Relaxed point defects in In3SeS2 (Cmcm)

Each is one defect in a periodic cell, named by the atoms that it adds and removes. Nearby atoms may have rearranged, and its site needn't be the most stable one. Unless it was free, the lattice is the bulk crystal's, which may come from another functional.

One S vacancy (In36S23Se12, charge -4), relaxed in r2SCAN+rVV10:
71
Lattice="5.8768 -10.1727 0 5.8768 10.1727 0 0 0 16.5743" pbc="T T T"
Se 5.678 -5.685 1.456
S 7.999 4.448 1.521
Se 5.883 7.79 1.53
S 7.867 -2.426 1.584
S 3.911 -2.293 1.622
S 9.79 0.988 1.584
S 1.98 1.124 1.571
Se 5.864 1.107 1.55
In 3.848 3.044 2.23
In 7.96 -4.875 2.545
In 5.775 5.234 2.546
In 5.875 -8 2.67
In 5.924 -1.237 2.731
In 1.979 -1.098 2.734
In 7.906 2.244 2.714
In 3.821 -4.503 2.848
In 9.754 -1.253 2.763
In 3.904 2.49 5.108
In 7.921 -4.423 5.37
In 6.012 5.708 5.379
In 5.9 -7.922 5.469
In 5.903 -1.151 5.517
In 2.003 -1.043 5.523
In 7.882 2.326 5.513
In 3.878 -4.501 5.618
In 9.769 -1.124 5.555
S 2.072 1.256 6.544
S 3.981 4.625 6.577
S 3.928 -2.214 6.702
S 7.833 -2.218 6.741
Se 5.788 1.217 6.651
S 9.812 1.151 6.659
Se 5.955 -5.618 6.775
S 7.861 4.51 6.785
Se 5.915 7.997 6.858
Se 5.753 -7.811 9.54
S 1.962 -1.243 9.792
Se 5.763 5.559 9.839
S 3.892 -4.507 9.907
Se 5.842 -1.089 9.86
S 9.772 -1.128 9.892
S 7.738 2.244 9.878
S 7.858 -4.529 9.971
S 3.729 2.152 10.065
In 5.847 -5.66 11.016
In 9.776 1.173 10.981
In 7.841 4.474 11.033
In 5.883 7.938 11.013
In 3.829 -2.264 11.089
In 7.857 -2.259 11.075
In 1.598 0.962 11.189
In 5.793 1.224 11.207
In 3.812 4.368 11.201
In 5.917 -5.689 13.818
In 9.844 1.15 13.781
In 7.865 4.451 13.83
In 5.934 8.013 13.797
In 3.865 -2.298 13.878
In 7.866 -2.227 13.854
In 2.473 1.071 13.947
In 5.612 1.252 14.034
In 3.885 4.474 14.014
S 3.944 -4.584 14.957
S 7.792 -4.467 15.017
S 9.827 -1.1 14.956
S 7.863 2.221 14.968
Se 6.022 -7.983 15.053
S 1.964 -1.225 15.101
Se 5.933 5.706 15.114
Se 5.862 -1.148 15.165
S 4.056 2.595 15.651

One S vacancy (In36S23Se12, charge -5, atomic moments summing to 0.5 μB), loosely relaxed in r2SCAN+rVV10:
71
Lattice="5.8768 -10.1727 0 5.8768 10.1727 0 0 0 16.5743" pbc="T T T"
Se 5.683 -5.688 1.475
S 7.99 4.444 1.542
Se 5.868 7.788 1.519
S 7.857 -2.418 1.59
S 3.903 -2.303 1.638
S 9.783 0.991 1.596
S 1.929 1.078 1.619
Se 5.883 1.07 1.566
In 3.801 3.125 2.066
In 5.746 5.238 2.533
In 7.949 -4.837 2.586
In 5.856 -8.004 2.696
In 5.92 -1.245 2.747
In 7.89 2.231 2.723
In 9.747 -1.249 2.763
In 1.958 -1.134 2.755
In 3.822 -4.515 2.859
In 3.888 2.484 5.004
In 7.881 -4.436 5.401
In 5.981 5.68 5.366
In 5.889 -7.937 5.49
In 5.893 -1.176 5.53
In 1.985 -1.078 5.534
In 7.877 2.302 5.518
In 3.866 -4.535 5.628
In 9.76 -1.14 5.558
S 2.079 1.235 6.513
Se 5.759 1.208 6.619
S 3.96 4.59 6.554
S 3.912 -2.248 6.703
S 9.804 1.128 6.678
Se 5.928 -5.649 6.817
S 7.832 -2.228 6.759
S 7.83 4.491 6.781
Se 5.894 7.959 6.86
Se 5.839 -7.889 9.638
Se 5.876 -1.259 9.636
S 1.956 -1.278 9.752
S 7.769 2.238 9.817
S 3.883 -4.572 9.905
S 9.783 -1.151 9.884
Se 5.742 5.517 9.878
S 7.886 -4.599 9.968
S 3.804 2.082 10.109
In 5.863 -5.675 11.031
In 3.878 -2.288 10.993
In 7.835 -2.305 11.017
In 9.743 1.153 10.964
In 5.894 7.91 11.002
In 7.826 4.423 11.052
In 1.71 0.902 11.25
In 5.91 1.013 11.188
In 3.812 4.279 11.28
In 5.936 -5.622 13.832
In 3.918 -2.197 13.795
In 7.835 -2.166 13.799
In 9.823 1.185 13.759
In 7.896 4.491 13.845
In 5.972 8.069 13.78
In 5.584 1.512 14.009
In 2.45 1.303 14.05
In 3.939 4.419 14.096
S 3.964 -4.471 14.925
S 9.828 -1.078 14.907
S 7.818 -4.405 14.994
S 2.02 -1.11 15.025
S 7.921 2.282 15.004
Se 5.941 -7.914 15.084
Se 5.865 -1.009 15.09
Se 5.976 5.766 15.122
S 3.907 2.716 15.959

One interstitial In atom (In37S24Se12, charge +1), relaxed in r2SCAN+rVV10:
73
Lattice="5.8768 -10.1727 0 5.8768 10.1727 0 0 0 16.5743" pbc="T T T"
Se 5.88 -5.637 1.498
Se 5.875 7.897 1.501
S 3.926 -2.273 1.606
S 7.829 -2.274 1.605
S 1.98 1.141 1.609
S 9.773 1.143 1.608
Se 5.876 1.064 1.701
S 3.911 4.533 1.759
S 7.849 4.531 1.759
In 5.876 -7.954 2.765
In 3.943 -4.465 2.846
In 7.813 -4.461 2.849
In 2.004 -1.112 2.767
In 9.748 -1.109 2.767
In 5.879 -1.315 2.883
In 3.82 2.255 2.916
In 7.93 2.256 2.911
In 5.88 5.677 2.921
In 5.866 -7.95 5.562
In 3.883 -4.489 5.627
In 7.856 -4.483 5.63
In 1.992 -1.107 5.561
In 9.746 -1.102 5.561
In 5.867 -1.228 5.657
In 3.846 2.279 5.68
In 7.883 2.276 5.674
In 5.867 5.624 5.688
S 3.873 -2.258 6.792
S 7.866 -2.252 6.793
S 1.915 1.112 6.766
S 9.818 1.116 6.766
S 3.891 4.53 6.799
S 7.845 4.528 6.794
Se 5.87 -5.663 6.877
Se 5.867 1.111 6.876
Se 5.869 7.961 6.865
Se 5.882 -7.902 9.693
Se 5.884 -1.186 9.709
Se 5.883 5.668 9.693
S 3.951 -4.509 9.811
S 7.806 -4.512 9.804
S 2.001 -1.139 9.779
S 9.764 -1.136 9.78
S 3.906 2.247 9.774
S 7.86 2.25 9.774
In 1.99 1.092 10.94
In 9.775 1.095 10.945
In 5.886 1.153 10.881
In 3.864 4.499 10.887
In 7.896 4.499 10.901
In 5.883 8.005 10.913
In 5.88 -5.616 11.012
In 3.881 -2.289 11.013
In 7.887 -2.293 11.011
In 5.88 1.097 13.649
In 3.818 4.522 13.649
In 1.931 1.067 13.72
In 9.816 1.074 13.727
In 7.928 4.524 13.664
In 5.875 8.095 13.687
In 5.876 -5.611 13.808
In 3.875 -2.282 13.806
In 7.886 -2.286 13.805
S 3.905 2.244 14.798
S 7.839 2.246 14.82
Se 5.867 5.715 14.871
S 3.895 -4.533 14.966
S 7.858 -4.536 14.964
S 1.952 -1.122 14.965
S 9.803 -1.117 14.965
Se 5.879 -7.929 15.075
Se 5.882 -1.12 15.072
In 5.862 3.386 16.572

One interstitial In atom (In37S24Se12, charge +3), relaxed in r2SCAN+rVV10:
73
Lattice="5.8768 -10.1727 0 5.8768 10.1727 0 0 0 16.5743" pbc="T T T"
In 2.081 3.396 -0.001
Se 5.857 7.943 1.423
S 3.922 -2.235 1.534
Se 5.831 1.178 1.482
S 7.838 4.517 1.503
Se 5.964 -5.657 1.623
S 7.837 -2.274 1.583
S 9.823 1.175 1.568
S 1.979 1.295 1.683
S 3.805 4.481 1.708
In 3.787 -4.444 2.729
In 5.88 -1.151 2.747
In 1.992 -1.128 2.703
In 9.743 -1.072 2.744
In 7.874 2.292 2.74
In 5.944 5.651 2.71
In 5.794 -7.978 2.934
In 7.872 -4.368 2.973
In 3.974 2.249 2.996
In 3.88 -4.486 5.543
In 1.999 -1.059 5.525
In 5.897 -1.15 5.546
In 9.729 -1.08 5.539
In 7.87 2.281 5.536
In 5.873 5.619 5.531
In 5.854 -7.965 5.7
In 7.882 -4.45 5.738
In 3.902 2.28 5.759
S 3.908 -2.235 6.661
S 7.834 4.532 6.675
S 7.837 -2.188 6.788
S 1.95 1.111 6.803
S 9.746 1.125 6.765
S 3.961 4.564 6.79
Se 5.879 7.941 6.76
Se 5.837 -5.619 6.871
Se 5.935 1.117 6.888
Se 5.836 -7.949 9.704
Se 5.94 5.668 9.69
S 3.874 -4.514 9.804
S 7.836 -4.505 9.769
S 1.967 -1.2 9.788
Se 5.884 -1.151 9.813
S 3.956 2.222 9.779
S 9.789 -1.155 9.901
S 7.835 2.248 9.896
In 2.007 1.061 10.84
In 3.909 4.502 10.82
In 5.859 -5.599 10.867
In 3.859 -2.31 11.033
In 7.882 -2.331 11.038
In 9.753 1.091 11.03
In 5.87 1.171 11.038
In 7.879 4.5 11.036
In 5.9 7.939 11.027
In 5.791 -5.589 13.634
In 1.989 0.98 13.603
In 3.973 4.533 13.579
In 3.871 -2.313 13.828
In 9.665 1.047 13.841
In 7.881 4.492 13.833
In 5.884 7.932 13.826
In 7.883 -2.261 13.861
In 5.943 1.136 13.861
S 7.851 -4.684 14.885
S 3.801 2.303 14.866
Se 5.958 -7.906 14.953
S 3.951 -4.559 15.005
S 9.805 -1.155 15.044
S 1.962 -1.117 14.99
Se 5.869 -1.16 15.141
S 7.84 2.263 15.066
Se 5.832 5.602 15.09

One interstitial In atom (In37S24Se12, charge -1), loosely relaxed in r2SCAN+rVV10:
73
Lattice="5.8768 -10.1727 0 5.8768 10.1727 0 0 0 16.5743" pbc="T T T"
In 5.699 3.379 0.01
Se 5.837 -5.642 1.544
Se 5.835 7.885 1.546
S 3.902 -2.273 1.646
S 7.793 -2.292 1.635
S 1.928 1.129 1.647
S 9.723 1.129 1.645
Se 5.791 1.106 1.679
S 7.778 4.523 1.749
S 3.833 4.529 1.784
In 5.825 -7.958 2.793
In 1.978 -1.13 2.796
In 9.697 -1.125 2.803
In 3.876 -4.47 2.864
In 7.758 -4.437 2.924
In 5.872 -1.281 2.92
In 3.772 2.266 2.94
In 7.849 2.256 2.904
In 5.818 5.641 2.934
In 5.842 -7.961 5.585
In 3.853 -4.493 5.633
In 1.985 -1.135 5.582
In 9.706 -1.135 5.593
In 7.789 -4.459 5.678
In 5.848 -1.379 5.676
In 3.842 2.248 5.708
In 7.836 2.235 5.671
In 5.833 5.572 5.701
S 1.892 1.089 6.773
S 9.787 1.098 6.761
S 3.849 4.501 6.821
S 7.815 4.481 6.805
Se 5.821 -5.685 6.91
S 3.811 -2.293 6.864
S 7.876 -2.262 6.898
Se 5.847 1.032 6.872
Se 5.851 7.923 6.856
Se 5.998 -7.826 9.56
S 9.705 -1.245 9.612
Se 5.889 -1.155 9.748
S 2.036 -1.122 9.733
Se 5.968 5.686 9.729
S 3.967 -4.501 9.839
S 7.833 -4.521 9.816
S 4.04 2.273 9.766
S 8.076 2.186 9.854
In 2.046 1.132 10.876
In 6.036 1.195 10.906
In 7.948 4.439 10.936
In 3.932 4.526 10.874
In 5.858 8.137 10.89
In 5.908 -5.638 10.996
In 3.874 -2.27 11.011
In 7.911 -2.288 11.003
In 10.133 0.888 10.993
In 1.811 1.053 13.634
In 3.81 4.514 13.635
In 5.796 8.058 13.643
In 9.556 1.041 13.721
In 5.901 1.146 13.668
In 7.886 4.514 13.71
In 5.845 -5.659 13.789
In 3.838 -2.26 13.794
In 7.875 -2.291 13.796
S 3.832 2.233 14.762
S 7.824 -4.561 14.935
S 3.897 -4.515 14.945
S 1.893 -1.116 14.91
Se 5.84 5.668 14.93
Se 5.782 -7.97 15.024
S 9.785 -1.168 14.982
Se 5.861 -1.112 15.045
S 7.679 2.371 15.033

One interstitial In atom (In37S24Se12, charge -3), relaxed in r2SCAN+rVV10:
73
Lattice="5.8768 -10.1727 0 5.8768 10.1727 0 0 0 16.5743" pbc="T T T"
In 5.504 3.32 0.075
S 1.662 1.086 1.419
Se 5.697 -5.629 1.507
S 9.357 1.095 1.549
S 3.775 -2.27 1.621
S 7.594 -2.186 1.631
Se 5.724 7.931 1.551
S 3.694 4.781 1.658
S 7.612 4.497 1.806
Se 5.374 1.175 1.863
In 5.548 -8.059 2.628
In 1.864 -1.023 2.732
In 3.729 -4.486 2.812
In 9.556 -1.098 2.783
In 7.602 -4.382 2.885
In 5.669 -1.204 2.933
In 5.655 5.681 2.939
In 7.539 2.205 2.968
In 2.947 2.684 3.131
In 6.155 -7.915 5.359
In 2.067 -1.044 5.52
In 3.846 -4.494 5.574
In 7.892 -4.485 5.634
In 9.775 -1.079 5.58
In 4.353 2.342 5.58
In 5.92 -1.235 5.712
In 7.962 2.179 5.716
In 5.82 5.601 5.696
S 2.162 1.167 6.65
S 10.048 1.152 6.681
Se 5.846 -5.672 6.773
S 3.877 -2.286 6.784
S 7.922 -2.249 6.836
S 7.829 4.492 6.753
Se 5.944 7.986 6.816
S 3.877 4.595 6.893
Se 6.132 0.955 7.135
Se 6.26 -7.761 9.407
S 9.916 -1.253 9.699
Se 6.14 5.591 9.718
S 7.985 -4.488 9.816
Se 6.046 -1.186 9.817
S 2.147 -1.139 9.787
S 4.257 2.256 9.787
S 4.083 -4.514 9.86
S 8.292 2.17 9.892
In 2.201 1.172 10.829
In 6.067 -5.665 10.95
In 4.054 4.505 10.865
In 6.022 7.968 10.898
In 4.01 -2.287 11.039
In 10.457 0.941 11.03
In 6.261 1.178 10.957
In 8.112 4.386 11.007
In 8.092 -2.277 11.063
In 1.719 1.066 13.559
In 3.858 4.5 13.625
In 5.865 -5.699 13.748
In 9.344 0.896 13.657
In 5.975 1.15 13.702
In 5.874 8.063 13.658
In 3.91 -2.253 13.808
In 7.951 -2.323 13.846
In 7.924 4.465 13.785
S 3.8 2.202 14.683
Se 5.669 -8.007 14.947
S 7.846 -4.627 14.925
S 3.954 -4.512 14.941
S 1.959 -1.091 14.884
Se 5.877 5.695 14.903
S 9.876 -1.26 15.054
Se 5.929 -1.119 15.068
S 7.654 2.391 15.174

One interstitial In atom (In37S24Se12, charge +2, atomic moments summing to 0.7 μB), relaxed in r2SCAN+rVV10:
73
Lattice="5.8768 -10.1727 0 5.8768 10.1727 0 0 0 16.5743" pbc="T T T"
Se 5.876 -5.658 1.459
Se 5.873 7.881 1.487
S 3.909 -2.273 1.567
S 7.837 -2.276 1.569
S 1.983 1.14 1.595
S 9.761 1.141 1.598
Se 5.877 1.133 1.665
S 3.977 4.487 1.711
S 7.78 4.487 1.722
In 5.871 -7.968 2.758
In 3.929 -4.481 2.78
In 7.826 -4.485 2.776
In 5.874 -1.312 2.816
In 1.993 -1.113 2.757
In 9.752 -1.113 2.758
In 3.803 2.243 2.933
In 7.944 2.244 2.944
In 5.875 5.691 2.944
In 5.867 -7.966 5.556
In 3.876 -4.5 5.582
In 7.866 -4.5 5.578
In 5.867 -1.197 5.613
In 1.981 -1.106 5.553
In 9.758 -1.1 5.553
In 3.842 2.273 5.696
In 7.889 2.269 5.708
In 5.871 5.628 5.712
S 3.887 -2.262 6.736
S 7.852 -2.263 6.731
Se 5.871 -5.661 6.83
S 1.912 1.104 6.772
S 9.825 1.108 6.778
S 3.882 4.533 6.791
S 7.86 4.533 6.793
Se 5.863 1.104 6.885
Se 5.868 7.966 6.876
Se 5.882 -7.909 9.744
Se 5.884 -1.186 9.697
Se 5.88 5.673 9.688
S 3.958 -4.5 9.8
S 7.803 -4.502 9.796
S 1.985 -1.133 9.836
S 9.776 -1.13 9.84
S 3.889 2.243 9.777
S 7.869 2.244 9.775
In 5.881 1.152 10.856
In 3.857 4.503 10.868
In 7.903 4.504 10.871
In 5.882 -5.6 11.015
In 3.892 -2.288 11.017
In 7.872 -2.294 11.019
In 1.999 1.103 10.993
In 9.761 1.108 10.992
In 5.88 7.975 10.958
In 5.877 1.087 13.625
In 3.805 4.535 13.631
In 7.949 4.538 13.635
In 5.878 -5.599 13.814
In 3.884 -2.28 13.813
In 7.879 -2.283 13.816
In 1.947 1.086 13.795
In 9.808 1.093 13.795
In 5.88 8.092 13.756
S 3.973 2.29 14.85
S 7.777 2.291 14.856
Se 5.874 5.647 14.906
S 3.891 -4.532 14.976
S 7.865 -4.536 14.977
S 1.967 -1.122 15.005
S 9.792 -1.116 15.001
Se 5.881 -7.907 15.117
Se 5.882 -1.103 15.083
In 5.878 3.388 16.571

One interstitial In atom (In37S24Se12, charge -2, atomic moments summing to 0.5 μB), relaxed in r2SCAN+rVV10:
73
Lattice="5.8768 -10.1727 0 5.8768 10.1727 0 0 0 16.5743" pbc="T T T"
In 5.672 3.299 0.075
S 1.678 1.067 1.412
Se 5.729 -5.627 1.491
Se 5.746 7.935 1.534
S 3.795 -2.273 1.628
S 7.628 -2.196 1.617
S 9.398 1.112 1.56
S 3.789 4.747 1.582
S 7.672 4.495 1.83
Se 5.421 1.171 1.868
In 5.594 -8.045 2.634
In 1.879 -1.03 2.741
In 3.791 -4.479 2.835
In 7.686 -4.426 2.831
In 9.581 -1.095 2.773
In 5.702 -1.22 2.925
In 5.692 5.687 2.925
In 7.58 2.201 2.997
In 2.987 2.675 3.097
In 6.128 -7.922 5.378
In 2.066 -1.031 5.531
In 3.88 -4.499 5.598
In 7.927 -4.493 5.593
In 9.774 -1.069 5.57
In 4.355 2.339 5.571
In 5.929 -1.217 5.707
In 7.956 2.186 5.742
In 5.841 5.615 5.685
S 2.153 1.187 6.652
S 10.038 1.153 6.704
Se 5.896 -5.672 6.78
S 3.891 -2.276 6.777
S 7.926 -2.261 6.81
S 7.846 4.507 6.758
Se 5.938 7.995 6.814
S 3.901 4.6 6.874
Se 6.125 0.956 7.15
Se 6.08 -7.865 9.575
S 9.85 -1.2 9.746
Se 6.042 5.634 9.709
S 4.046 -4.535 9.838
S 7.925 -4.525 9.814
S 2.11 -1.158 9.771
Se 5.975 -1.218 9.768
S 8.104 2.204 9.844
S 4.117 2.257 9.769
In 2.145 1.106 10.885
In 6.089 1.144 10.91
In 4.002 4.499 10.887
In 5.982 8.007 10.913
In 6.002 -5.654 10.988
In 3.964 -2.314 11.038
In 8.001 -2.311 11.034
In 10.107 1.005 10.985
In 8.023 4.443 10.967
In 1.828 1.01 13.631
In 3.872 4.502 13.65
In 9.674 1.042 13.733
In 5.918 1.107 13.668
In 7.925 4.482 13.738
In 5.901 8.059 13.67
In 5.895 -5.653 13.782
In 3.91 -2.293 13.816
In 7.93 -2.291 13.819
S 3.849 2.203 14.733
S 7.878 -4.57 14.933
S 1.982 -1.142 14.943
Se 5.893 5.687 14.918
Se 5.833 -7.952 15.044
S 3.941 -4.548 14.961
S 9.861 -1.165 14.977
S 7.759 2.289 14.992
Se 5.917 -1.124 15.075

One interstitial Se atom (In36S24Se13, charge +2), loosely relaxed in r2SCAN+rVV10:
73
Lattice="5.8768 -10.1727 0 5.8768 10.1727 0 0 0 16.5743" pbc="T T T"
S 2.323 1.23 0.967
In 5.949 -8.002 1.212
Se 5.691 7.797 1.247
Se 5.894 -5.464 1.413
S 9.671 1.044 1.454
Se 5.897 1.164 1.5
S 7.834 4.526 1.538
S 3.954 -2.283 1.603
S 7.854 -2.249 1.579
S 3.934 4.518 1.604
In 1.886 -1.023 1.992
In 5.897 5.624 2.74
In 3.826 -4.531 2.765
In 7.936 -4.462 2.765
In 5.923 -1.146 2.753
In 9.833 -1.116 2.782
In 3.833 2.265 2.75
In 7.902 2.322 2.755
Se 0.98 0.226 4.066
In 3.805 -4.508 5.526
In 7.916 -4.461 5.535
In 5.893 -1.129 5.521
In 9.759 -1.123 5.54
In 3.827 2.303 5.541
In 7.892 2.336 5.539
In 5.889 5.643 5.545
In 1.835 -0.978 6.152
S 3.893 -2.236 6.636
S 7.803 -2.245 6.727
S 3.931 4.544 6.699
S 9.653 1.061 6.843
Se 5.878 1.18 6.784
S 7.819 4.54 6.753
Se 5.864 -5.403 6.911
Se 5.696 7.834 7.012
In 5.89 -7.932 7.179
S 2.252 1.235 7.241
Se 5.889 -1.14 9.735
S 7.876 -4.515 9.838
S 7.855 2.265 9.826
Se 5.922 5.636 9.764
Se 5.872 -7.902 9.949
S 3.918 -4.511 9.863
S 1.969 -1.14 9.86
S 9.806 -1.145 9.858
S 3.976 2.284 9.91
In 3.901 -2.275 11.033
In 7.879 -2.285 11.031
In 2.12 1.064 11.049
In 5.932 1.158 11.031
In 3.912 4.533 11.039
In 7.902 4.48 11.047
In 5.887 7.939 11.036
In 5.905 -5.463 11.056
In 9.653 1.046 11.053
In 5.91 -5.483 13.839
In 3.91 -2.287 13.827
In 7.881 -2.296 13.832
In 9.67 1.045 13.825
In 2.112 1.068 13.828
In 5.945 1.149 13.812
In 3.915 4.531 13.796
In 7.907 4.469 13.819
In 5.885 7.929 13.814
Se 5.878 -7.913 14.948
S 3.996 2.285 14.925
S 3.917 -4.518 15.009
S 7.89 -4.523 15.029
S 1.971 -1.155 14.998
S 9.809 -1.156 15
S 7.855 2.255 15.038
Se 5.894 -1.141 15.121
Se 5.919 5.627 15.085

One interstitial Se atom (In36S24Se13, charge +4), loosely relaxed in r2SCAN+rVV10:
73
Lattice="5.8768 -10.1727 0 5.8768 10.1727 0 0 0 16.5743" pbc="T T T"
Se 5.9 -5.839 1.006
S 8.183 -2.092 1.033
In 5.98 -1.005 1.054
Se 5.964 1.524 1.333
S 3.837 -2.17 1.361
Se 5.928 7.993 1.438
S 2.002 1.181 1.506
S 9.833 1.189 1.581
S 4.065 4.572 1.643
In 7.837 -4.387 1.918
S 8.061 4.686 1.9
In 4.329 -4.357 2.421
In 5.943 -7.888 2.681
In 9.781 -1.058 2.714
In 2.015 -1.006 2.738
In 3.874 2.29 2.741
In 7.99 2.329 2.825
In 5.963 5.783 2.826
Se 6.392 -3.452 3.934
In 5.814 -7.943 5.49
In 1.887 -1.061 5.518
In 9.686 -1.091 5.514
In 3.759 2.262 5.491
In 7.871 2.25 5.575
In 5.792 5.731 5.558
In 7.544 -4.384 6.073
S 3.968 -2.411 6.217
S 3.759 4.574 6.541
S 1.889 1.139 6.711
S 9.784 1.121 6.713
S 7.496 4.401 6.886
Se 5.829 7.994 6.857
Se 5.784 1.397 6.952
S 8.019 -2.182 7.094
Se 5.848 -5.916 7.205
In 5.801 -1.113 7.234
In 3.666 -4.565 7.394
Se 5.823 5.6 9.728
Se 5.843 -8.032 9.793
S 7.804 -4.594 9.819
S 1.942 -1.201 9.755
S 9.782 -1.167 9.84
S 3.852 2.217 9.796
S 7.83 2.219 9.797
Se 5.811 -1.203 9.927
S 3.846 -4.554 9.956
In 5.928 -5.735 11.041
In 7.973 -2.403 11.018
In 1.998 1.01 11.009
In 9.69 1.047 11.039
In 5.838 1.274 10.985
In 3.843 4.427 11.019
In 5.865 7.913 11.001
In 3.69 -2.28 11.129
In 7.722 4.392 11.07
In 5.87 -5.667 13.815
In 8 -2.366 13.788
In 2.028 1.018 13.778
In 9.734 1.069 13.777
In 5.878 1.292 13.77
In 3.891 4.44 13.817
In 5.913 7.91 13.79
In 3.758 -2.378 13.893
In 7.846 4.447 13.862
S 9.843 -1.157 14.933
Se 5.889 -1.14 14.879
Se 5.89 -8.006 14.999
S 3.912 -4.595 15.001
S 7.838 -4.569 14.973
S 1.934 -1.166 15.046
S 3.893 2.209 14.99
S 7.851 2.21 15.008
Se 5.861 5.617 15.111

One interstitial Se atom (In36S24Se13, charge -2), loosely relaxed in r2SCAN+rVV10:
73
Lattice="5.8768 -10.1727 0 5.8768 10.1727 0 0 0 16.5743" pbc="T T T"
Se 5.359 -5.902 1.109
S 7.786 -2.206 1.433
S 3.98 4.461 1.38
S 9.631 1.023 1.593
Se 5.754 1.087 1.585
S 7.682 4.466 1.621
Se 5.849 7.917 1.571
S 3.875 -2.333 1.651
S 1.833 1.184 1.664
In 7.606 -4.685 1.812
In 5.658 -7.968 2.835
In 3.771 -4.609 2.841
In 5.859 -1.268 2.803
In 1.992 -1.081 2.788
In 7.797 2.246 2.809
In 3.763 2.358 2.797
In 9.672 -1.23 2.884
In 5.724 5.615 2.878
Se 6.975 -5.182 4.201
In 8.979 -3.818 4.948
In 5.978 -1.24 5.586
In 2.076 -1.048 5.557
In 9.781 -0.879 5.646
In 7.865 2.292 5.629
In 3.815 2.476 5.57
In 5.783 -7.794 5.665
In 4.006 -4.604 5.662
In 6.052 5.545 5.65
S 3.957 -2.268 6.702
S 1.939 1.201 6.683
S 7.931 -2.183 6.777
Se 5.786 1.136 6.77
S 3.992 4.623 6.785
Se 5.939 7.976 6.774
S 9.737 1.237 6.938
S 7.91 4.469 6.894
Se 5.77 -5.701 7.172
Se 5.879 -1.158 9.744
Se 5.884 -7.967 9.761
S 1.956 -1.166 9.836
Se 5.86 5.629 9.753
S 3.892 -4.525 9.877
S 7.847 -4.537 9.856
S 9.792 -1.161 9.877
S 3.912 2.233 9.865
S 7.825 2.232 9.876
In 5.872 -5.633 10.973
In 3.872 -2.284 11.025
In 7.867 -2.309 11.029
In 2.001 1.056 11.024
In 5.869 1.143 11.031
In 9.752 1.081 11.031
In 3.869 4.471 11.026
In 7.854 4.479 11.024
In 5.883 7.932 11.026
In 5.847 -5.656 13.772
In 3.857 -2.283 13.8
In 7.854 -2.29 13.823
In 2.008 1.043 13.798
In 5.872 1.147 13.824
In 9.738 1.074 13.816
In 3.879 4.455 13.821
In 7.845 4.465 13.808
In 5.879 7.925 13.818
S 3.897 -4.534 14.93
S 7.808 -4.559 14.963
S 1.949 -1.168 15.016
S 9.79 -1.168 14.983
S 3.9 2.217 14.989
S 7.828 2.231 14.996
Se 5.889 -7.97 15.052
Se 5.85 -1.158 15.103
Se 5.861 5.623 15.101

One interstitial Se atom (In36S24Se13, charge +1, atomic moments summing to 0.6 μB), loosely relaxed in r2SCAN+rVV10:
73
Lattice="5.8768 -10.1727 0 5.8768 10.1727 0 0 0 16.5743" pbc="T T T"
S 2.25 1.062 1.208
S 9.589 1.035 1.286
Se 5.899 -5.539 1.371
S 7.842 -2.308 1.527
Se 5.909 1.145 1.519
S 7.851 4.523 1.55
S 3.948 4.52 1.569
Se 5.872 7.96 1.564
In 5.916 -8.083 1.739
S 3.91 -2.261 1.694
In 7.915 -4.511 2.745
In 5.945 -1.187 2.746
In 9.686 -1.053 2.743
In 1.98 -0.959 2.697
In 3.862 2.283 2.743
In 7.943 2.293 2.739
In 5.903 5.593 2.749
In 3.881 -4.55 2.757
Se 6.098 -8.974 4.201
In 3.889 -4.55 5.527
In 7.918 -4.509 5.525
In 5.956 -1.184 5.526
In 9.71 -1.023 5.518
In 3.855 2.285 5.549
In 7.95 2.297 5.542
In 5.905 5.593 5.532
In 1.986 -0.954 5.63
S 3.927 -2.261 6.591
In 5.924 -8.08 6.712
S 7.859 -2.302 6.732
S 3.946 4.526 6.712
S 7.856 4.526 6.73
Se 5.863 7.96 6.722
Se 5.912 1.145 6.754
Se 5.91 -5.515 6.921
S 9.569 1.029 7.016
S 2.287 1.055 7.12
Se 5.897 -1.139 9.72
Se 5.902 5.648 9.724
Se 5.897 -7.927 9.802
S 3.925 -4.519 9.86
S 7.875 -4.52 9.862
S 1.976 -1.156 9.862
S 9.819 -1.148 9.856
S 3.957 2.273 9.881
S 7.851 2.269 9.867
In 5.902 -5.559 11.022
In 3.914 -2.278 11.025
In 7.887 -2.277 11.025
In 2.068 1.075 11.027
In 9.73 1.075 11.032
In 5.906 1.154 11.029
In 3.923 4.516 11.037
In 7.881 4.509 11.037
In 5.894 7.932 11.033
In 5.902 -5.576 13.813
In 3.912 -2.279 13.813
In 7.887 -2.28 13.817
In 2.057 1.078 13.814
In 9.744 1.079 13.818
In 5.904 1.155 13.815
In 3.919 4.51 13.813
In 7.882 4.508 13.82
In 5.898 7.931 13.814
Se 5.901 -7.927 15.042
S 3.935 -4.52 14.98
S 7.869 -4.524 14.978
S 1.978 -1.153 14.98
S 9.819 -1.151 14.984
S 3.952 2.266 14.965
S 7.852 2.263 14.979
Se 5.896 -1.141 15.116
Se 5.898 5.647 15.124
